Relaxed structures from a DFT study of the Σ3 (110)/(114)[1-10] asymmetric tilt grain boundary in CsCl-type IrAl

They can include metastable forms and reference structures, such as a clean host or a free molecule. Learned potentials proposed many of the starting structures, and made any amorphous part.

One form of the boundary (40 Al and 40 Ir atoms), relaxed in r2SCAN:
80
Lattice="4.2336 0 0 0 8.9808 -0.0016 0 -2.7035 29.1735" pbc="T T T"
Ir 3.175 0 1.048
Ir 3.175 2.995 1.047
Al 1.058 1.499 1.058
Al 1.058 4.487 1.067
Ir 3.175 5.986 1.053
Al 1.058 7.483 1.068
Ir 1.058 0.001 3.131
Ir 1.058 2.99 3.138
Al 3.175 1.5 3.192
Al 3.175 4.515 3.207
Ir 1.058 5.979 3.154
Al 3.175 7.468 3.202
Ir 3.175 0.045 5.223
Ir 3.175 3.03 5.232
Ir 3.175 6.004 5.26
Al 1.058 7.519 5.264
Al 1.058 1.522 5.429
Al 1.058 4.415 5.423
Al 3.175 1.539 7.262
Ir 1.058 6.045 7.26
Al 1.058 -0.436 7.783
Ir 3.175 4.027 7.894
Al 3.175 6.607 8.423
Ir 1.058 1.994 8.585
Al 1.058 4.513 9.223
Ir 3.175 0.043 9.314
Al 3.175 2.598 9.955
Ir 1.058 7.075 10.008
Al 1.058 0.6 10.674
Ir 3.175 5.096 10.7
Ir 1.058 3.106 11.42
Al 3.175 7.58 11.386
Ir 3.175 1.123 12.135
Al 1.058 5.602 12.082
Ir 1.058 -0.873 12.824
Al 3.175 3.621 12.801
Al 1.058 1.63 13.521
Ir 3.175 6.119 13.53
Al 3.175 -0.359 14.232
Ir 1.058 4.129 14.23
Ir 3.175 2.143 14.943
Al 1.058 6.631 14.941
Ir 1.058 0.153 15.643
Al 3.175 4.642 15.652
Ir 3.175 7.145 16.349
Al 1.058 2.651 16.372
Ir 1.058 5.149 17.038
Al 3.175 0.67 17.091
Al 1.058 -1.308 17.787
Ir 3.175 3.166 17.753
Ir 1.058 1.176 18.473
Al 3.175 5.672 18.499
Ir 3.175 -0.803 19.165
Al 1.058 3.674 19.218
Al 3.175 1.759 19.95
Ir 1.058 6.229 19.859
Ir 3.175 4.278 20.588
Al 1.058 -0.334 20.75
Ir 1.058 2.245 21.279
Al 3.175 6.708 21.39
Ir 3.175 0.227 21.913
Al 1.058 4.733 21.911
Al 3.175 1.858 23.75
Al 3.175 4.75 23.744
Al 3.175 -1.247 23.909
Ir 1.058 0.268 23.913
Ir 1.058 3.243 23.941
Ir 1.058 6.227 23.95
Al 1.058 -1.195 25.971
Ir 3.175 0.293 26.019
Al 1.058 1.757 25.966
Ir 3.175 3.282 26.035
Al 1.058 4.772 25.981
Ir 3.175 6.271 26.042
Al 3.175 -1.21 28.105
Ir 1.058 0.286 28.12
Al 3.175 1.785 28.106
Ir 1.058 3.277 28.126
Al 3.175 4.773 28.115
Ir 1.058 6.272 28.125

One form of the boundary (80 Al and 80 Ir atoms), relaxed in r2SCAN:
160
Lattice="8.4672 0 0 4.2336 8.9808 -0.0019 0 3.4041 29.161" pbc="T T T"
Al 6.35 0.012 -0.002
Ir 4.23 1.497 0.005
Ir 8.471 1.497 0.005
Al 2.117 2.993 0.006
Al 6.35 2.993 -0.003
Ir 4.247 4.49 0
Ir 8.454 4.484 0.001
Al 6.35 5.982 0.004
Al 6.35 8.962 0.003
Ir 2.117 1.499 2.106
Ir 6.35 1.503 2.108
Al 4.238 2.991 2.133
Al 8.463 2.991 2.133
Ir 2.117 4.492 2.079
Ir 6.35 4.487 2.113
Al 4.241 5.991 2.116
Al 8.46 5.991 2.116
Ir 6.35 7.482 2.106
Ir 10.584 7.482 2.093
Al 4.236 8.979 2.13
Al 8.465 8.979 2.13
Ir 4.242 1.491 4.212
Ir 8.458 1.491 4.212
Ir 4.247 4.498 4.183
Ir 8.453 4.498 4.183
Al 10.584 5.981 4.234
Ir 4.253 7.476 4.191
Ir 8.448 7.476 4.191
Al 10.584 8.971 4.209
Al 2.117 2.988 4.257
Al 6.35 5.914 4.345
Al 6.35 9.031 4.266
Al 6.35 3.047 4.39
Ir 6.35 1.362 6.281
Ir 2.117 1.559 6.325
Al 4.258 3.07 6.283
Al 8.443 3.07 6.283
Ir 2.117 4.559 6.286
Ir 6.35 7.53 6.274
Ir 10.584 7.505 6.25
Al 4.275 5.979 6.419
Al 8.426 5.979 6.419
Al 4.241 8.882 6.547
Al 8.46 8.882 6.547
Ir 6.35 3.637 7.726
Ir 4.27 1.634 8.306
Ir 8.43 1.634 8.306
Al 6.35 6.095 8.285
Al 10.584 6.112 8.298
Al 4.139 4.159 8.844
Al 8.562 4.159 8.844
Ir 6.35 8.591 8.919
Ir 10.584 8.587 8.928
Al 2.117 2.161 9.449
Al 6.35 2.113 9.661
Ir 4.231 6.583 9.657
Ir 8.47 6.583 9.657
Al 4.24 9.084 10.268
Al 8.461 9.084 10.268
Ir 2.117 4.615 10.364
Ir 6.35 4.655 10.391
Al 6.35 7.172 11.011
Al 10.584 7.163 11.012
Ir 4.218 2.656 11.064
Ir 8.483 2.656 11.064
Al 4.237 5.166 11.733
Al 8.464 5.166 11.733
Ir 6.35 9.655 11.748
Ir 10.584 9.645 11.771
Al 6.35 3.166 12.44
Al 2.117 3.164 12.451
Ir 4.232 7.674 12.481
Ir 8.469 7.674 12.481
Al 4.238 10.164 13.148
Al 8.462 10.164 13.148
Ir 2.117 5.681 13.177
Ir 6.35 5.679 13.176
Ir 4.234 3.684 13.87
Ir 8.467 3.684 13.87
Al 6.35 8.183 13.863
Al 10.584 8.176 13.877
Al 4.236 6.189 14.581
Al 8.465 6.189 14.581
Ir 6.35 10.679 14.581
Ir 10.584 10.681 14.579
Al 2.117 4.203 15.284
Al 6.35 4.196 15.299
Ir 4.234 8.695 15.292
Ir 8.467 8.695 15.292
Al 4.238 2.214 16.014
Al 8.462 2.214 16.014
Ir 6.35 6.7 15.986
Ir 10.584 6.698 15.985
Ir 4.232 4.705 16.68
Ir 8.469 4.705 16.68
Al 6.35 9.212 16.721
Al 10.584 9.215 16.711
Ir 2.117 2.733 17.391
Ir 6.35 2.723 17.413
Al 4.237 7.212 17.429
Al 8.464 7.212 17.429
Al 2.117 5.216 18.15
Ir 4.218 9.722 18.097
Ir 8.483 9.722 18.097
Al 6.35 5.206 18.151
Ir 6.35 7.724 18.771
Ir 10.584 7.763 18.798
Al 4.24 3.295 18.893
Al 8.461 3.295 18.893
Ir 4.231 5.795 19.505
Ir 8.47 5.795 19.505
Al 6.35 10.266 19.501
Al 10.584 10.218 19.713
Ir 2.117 3.792 20.233
Ir 6.35 3.788 20.242
Al 4.139 8.22 20.318
Al 8.562 8.22 20.318
Al 2.117 6.266 20.864
Al 6.35 6.283 20.877
Ir 4.27 10.745 20.856
Ir 8.43 10.745 20.856
Ir 6.35 8.742 21.435
Al 4.241 3.497 22.615
Al 8.46 3.497 22.615
Al 4.275 6.4 22.743
Al 8.426 6.4 22.743
Ir 10.584 10.82 22.837
Ir 6.35 4.849 22.888
Ir 2.117 4.874 22.911
Ir 10.584 7.819 22.876
Al 4.258 9.309 22.878
Al 8.443 9.309 22.878
Ir 6.35 11.017 22.881
Al 6.35 6.464 24.816
Al 6.35 9.331 24.772
Al 6.35 3.348 24.896
Al 2.117 6.398 24.928
Al 10.584 9.391 24.905
Ir 4.242 10.888 24.949
Ir 8.458 10.888 24.949
Al 2.117 3.407 24.953
Ir 4.253 4.903 24.97
Ir 8.448 4.903 24.97
Ir 4.247 7.881 24.979
Ir 8.453 7.881 24.979
Al 4.236 3.4 27.032
Al 8.465 3.4 27.032
Al 4.241 6.388 27.046
Al 8.46 6.388 27.046
Ir 6.35 7.892 27.048
Al 4.238 9.388 27.029
Al 8.463 9.388 27.029
Ir 2.117 4.897 27.069
Ir 6.35 4.897 27.056
Ir 10.584 7.886 27.083
Ir 6.35 10.876 27.053
Ir 10.584 10.879 27.055
Al 10.584 9.386 29.156
Ir 4.23 10.882 29.156
Ir 8.471 10.882 29.156

One form of the boundary (72 Al and 72 Ir atoms), relaxed in r2SCAN:
144
Lattice="8.4672 0 -0.0012 0 8.9808 0 2.1181 0.8792 26.493" pbc="T T T"
Ir 3.177 1.496 1.017
Ir 7.407 1.495 1.024
Al 1.058 2.983 1.046
Ir 3.176 4.493 1.038
Ir 7.407 4.492 1.039
Al 5.292 2.986 1.058
Al 1.059 5.989 1.091
Al 5.291 5.984 1.091
Ir 3.17 7.483 1.075
Ir 7.414 7.484 1.076
Al 1.059 8.988 1.078
Al 5.291 8.984 1.077
Ir 1.059 1.505 3.105
Ir 5.291 1.491 3.113
Al 3.177 3.029 3.135
Al 7.407 3.029 3.136
Ir 1.059 4.481 3.128
Ir 5.292 4.488 3.155
Al 3.176 5.973 3.225
Al 7.408 5.973 3.226
Ir 1.058 7.481 3.188
Ir 5.292 7.474 3.183
Al 3.171 8.967 3.202
Al 7.413 8.967 3.205
Ir 3.181 1.609 5.143
Ir 7.404 1.609 5.144
Ir 3.162 4.449 5.293
Ir 7.423 4.449 5.293
Al 1.059 5.872 5.284
Al 5.292 5.88 5.344
Ir 3.09 7.461 5.32
Ir 7.494 7.46 5.322
Al 5.291 9.007 5.293
Al 1.058 9.109 5.323
Al 5.291 2.967 5.933
Al 1.059 2.983 5.964
Al 3.258 0.249 7.14
Al 7.324 0.25 7.141
Ir 5.291 7.345 7.267
Ir 3.188 2.825 7.643
Ir 7.393 2.825 7.643
Al 1.056 7.406 7.573
Al 3.382 5.452 7.84
Al 7.2 5.451 7.841
Ir 1.057 0.833 8.338
Ir 5.291 0.863 8.502
Al 5.291 3.433 8.918
Al 1.057 3.467 8.859
Ir 3.217 7.813 9.109
Ir 7.364 7.814 9.109
Ir 1.057 5.877 9.597
Al 3.145 1.405 9.748
Al 7.436 1.405 9.748
Ir 5.291 5.89 9.701
Ir 3.162 3.917 10.388
Ir 7.419 3.917 10.388
Al 1.057 8.368 10.407
Al 5.291 8.366 10.484
Ir 1.057 1.931 11.137
Al 3.153 6.356 11.116
Al 7.428 6.356 11.116
Ir 5.291 1.94 11.157
Al 1.057 4.432 11.773
Al 5.291 4.432 11.779
Ir 3.157 8.897 11.869
Ir 7.425 8.897 11.869
Al 3.174 2.454 12.51
Al 7.407 2.454 12.51
Ir 1.057 6.903 12.555
Ir 5.291 6.899 12.567
Al 5.291 0.44 13.247
Al 9.524 0.44 13.245
Ir 3.167 4.93 13.247
Ir 7.415 4.93 13.247
Ir 5.291 2.961 13.926
Ir 9.524 2.957 13.938
Al 3.174 7.406 13.984
Al 7.407 7.406 13.984
Ir 3.157 0.963 14.625
Ir 7.425 0.963 14.625
Al 5.291 5.428 14.714
Al 9.524 5.428 14.72
Ir 5.291 7.92 15.336
Al 3.153 3.504 15.378
Al 7.428 3.504 15.378
Ir 9.524 7.929 15.357
Al 5.291 1.494 16.01
Al 9.524 1.492 16.087
Ir 3.162 5.943 16.105
Ir 7.419 5.943 16.105
Al 3.146 8.455 16.745
Al 7.436 8.455 16.745
Ir 5.291 3.97 16.793
Ir 9.525 3.983 16.897
Ir 3.218 2.046 17.384
Ir 7.364 2.046 17.384
Al 5.291 6.427 17.575
Al 9.525 6.393 17.634
Ir 5.291 8.997 17.992
Ir 9.524 9.027 18.155
Al 3.382 4.409 18.653
Al 7.199 4.408 18.654
Al 9.525 2.454 18.92
Ir 3.188 7.035 18.85
Ir 7.394 7.035 18.851
Ir 5.29 2.515 19.226
Al 3.258 9.61 19.353
Al 7.324 9.611 19.353
Al 9.523 6.877 20.529
Al 5.29 6.893 20.561
Al 5.29 3.98 21.149
Al 9.523 0.751 21.17
Al 5.29 0.853 21.2
Ir 3.087 2.4 21.172
Ir 7.491 2.399 21.173
Al 9.523 3.988 21.209
Ir 3.159 5.411 21.2
Ir 7.42 5.411 21.201
Ir 3.178 8.251 21.349
Ir 7.401 8.251 21.35
Al 3.169 0.893 23.289
Al 7.41 0.893 23.291
Ir 5.29 2.386 23.31
Ir 9.523 2.379 23.305
Al 3.173 3.887 23.267
Al 7.406 3.887 23.268
Ir 5.29 5.372 23.338
Ir 9.523 5.379 23.365
Al 3.174 6.831 23.357
Al 7.405 6.831 23.359
Ir 5.29 8.369 23.38
Ir 9.522 8.355 23.388
Al 5.29 0.876 25.416
Al 9.523 0.872 25.416
Ir 3.167 2.376 25.417
Ir 7.412 2.377 25.419
Al 5.29 3.876 25.402
Al 9.523 3.871 25.403
Al 5.29 6.874 25.435
Al 9.523 6.877 25.447
Ir 3.174 5.368 25.454
Ir 7.405 5.367 25.455
Ir 3.174 8.365 25.469
Ir 7.405 8.364 25.476

One form of the boundary (39 Al and 39 Ir atoms), relaxed in r2SCAN:
78
Lattice="4.2336 0 0 0 8.9808 0.0005 2.1168 -4.4269 29.0743" pbc="T T T"
Ir 1.058 1.502 1.043
Ir 1.058 4.486 1.049
Ir 1.058 7.483 1.034
Al 3.175 0.004 1.069
Al 3.175 2.989 1.081
Al 3.175 5.985 1.081
Ir 3.175 7.487 3.123
Al 1.058 0.036 3.153
Ir 3.175 1.494 3.159
Al 1.058 2.977 3.212
Ir 3.175 4.478 3.163
Al 1.058 5.973 3.18
Ir 1.058 4.489 5.231
Ir 1.058 7.565 5.158
Ir 1.058 1.489 5.292
Al 3.175 6.041 5.304
Al 3.175 2.938 5.413
Al 3.175 0.022 5.755
Al 1.058 6.156 7.176
Ir 3.175 4.524 7.294
Ir 1.058 -0.253 7.58
Al 1.058 2.341 7.787
Al 3.175 0.218 8.832
Ir 1.058 4.578 9.02
Ir 3.175 2.698 9.571
Al 1.058 7.209 9.572
Al 3.175 5.291 10.146
Ir 1.058 0.724 10.302
Ir 3.175 -1.27 11.02
Al 1.058 3.169 11.019
Al 3.175 1.249 11.659
Ir 1.058 5.729 11.728
Al 1.058 -0.739 12.394
Ir 3.175 3.752 12.425
Ir 1.058 1.753 13.136
Al 3.175 6.251 13.108
Ir 3.175 -0.219 13.841
Al 1.058 4.268 13.818
Ir 1.058 -2.213 14.537
Al 3.175 2.278 14.537
Ir 3.175 4.775 15.233
Al 5.292 0.288 15.257
Ir 5.292 2.802 15.938
Al 3.175 -1.695 15.967
Ir 3.175 0.804 16.649
Al 5.292 5.294 16.681
Ir 5.292 -1.173 17.347
Al 3.175 3.306 17.416
Al 5.292 1.387 18.056
Ir 3.175 5.825 18.055
Ir 5.292 3.832 18.773
Al 3.175 -0.735 18.929
Al 5.292 -2.653 19.503
Ir 3.175 1.858 19.503
Ir 5.292 -0.022 20.055
Al 3.175 4.338 20.243
Al 5.292 2.215 21.287
Ir 5.292 4.809 21.495
Ir 3.175 0.031 21.781
Al 5.292 -1.6 21.898
Al 3.175 4.534 23.32
Al 3.175 1.618 23.661
Al 3.175 -1.486 23.771
Ir 5.292 0.066 23.844
Ir 5.292 3.067 23.782
Ir 5.292 -3.009 23.917
Al 5.292 -1.418 25.895
Ir 3.175 0.078 25.912
Al 5.292 1.578 25.863
Ir 3.175 3.062 25.916
Al 5.292 4.52 25.921
Ir 3.175 -2.932 25.951
Ir 5.292 -2.928 28.04
Al 3.175 -1.43 27.994
Ir 5.292 0.069 28.026
Al 3.175 1.567 27.993
Ir 5.292 3.053 28.031
Al 3.175 4.552 28.006

One form of the boundary (40 Al and 40 Ir atoms), relaxed in r2SCAN:
80
Lattice="4.2336 0 -0.0004 0 8.9808 -0.0029 -0.8046 3.0709 29.1765" pbc="T T T"
Ir 1.053 1.503 1.042
Ir 1.072 7.474 1.049
Al 3.18 8.975 1.045
Al 3.173 2.996 1.069
Ir 1.059 4.494 1.067
Al 3.182 5.993 1.067
Ir 3.173 1.486 3.105
Ir 3.207 7.48 3.131
Al 1.054 3.015 3.215
Ir 3.17 4.507 3.187
Al 1.069 5.97 3.243
Al 1.069 8.974 3.162
Ir 1.084 1.491 5.195
Al 3.172 2.899 5.199
Ir 1.131 7.535 5.201
Ir 1.049 4.467 5.418
Al 3.24 6.143 5.354
Al 3.152 9.014 5.58
Al 2.768 4.506 7.317
Ir 0.643 8.919 7.401
Al 0.731 2.435 7.668
Ir 2.705 6.97 7.877
Al 2.795 9.527 8.547
Ir 0.648 4.929 8.554
Ir 2.782 2.965 9.276
Al 0.61 7.398 9.273
Al 2.767 5.497 9.955
Ir 0.663 9.993 10.055
Al 0.663 3.494 10.652
Ir 2.765 7.984 10.728
Al 2.776 1.512 11.401
Ir 0.652 5.982 11.408
Ir 2.774 4.013 12.13
Al 0.65 8.5 12.096
Ir 0.657 2.026 12.84
Al 2.77 6.503 12.81
Al 0.655 4.513 13.525
Ir 2.77 9.004 13.533
Al 2.773 2.527 14.237
Ir 0.654 7.01 14.225
Al 0.652 9.515 14.94
Ir 2.772 5.032 14.953
Ir 0.656 3.038 15.644
Al 2.771 7.53 15.652
Ir 2.769 10.017 16.337
Al 0.656 5.539 16.368
Ir 0.652 8.03 17.048
Al 2.776 3.543 17.081
Ir 2.774 6.061 17.769
Al 0.65 10.53 17.777
Ir 0.661 4.058 18.449
Al 2.763 8.549 18.525
Ir 2.763 2.05 19.123
Al 0.659 6.545 19.223
Al 2.816 4.644 19.904
Ir 0.644 9.077 19.901
Al 0.63 2.515 20.63
Ir 2.777 7.114 20.623
Ir 0.72 5.072 21.3
Al 2.695 9.607 21.509
Ir 2.783 3.124 21.776
Al 0.658 7.536 21.86
Al 0.274 3.028 23.597
Al 0.186 5.899 23.823
Ir 2.377 7.575 23.759
Ir 2.295 4.507 23.976
Al 0.254 9.143 23.979
Ir 2.342 10.552 23.982
Al 2.357 6.072 25.934
Al 2.357 3.069 26.016
Ir 0.219 4.563 26.047
Ir 0.256 7.536 25.99
Al 2.372 9.028 25.963
Ir 0.253 10.556 26.072
Al 0.246 3.068 28.132
Ir 2.354 4.568 28.128
Al 0.244 6.05 28.11
Ir 2.367 7.548 28.11
Al 0.253 9.046 28.108
Ir 2.373 10.539 28.136
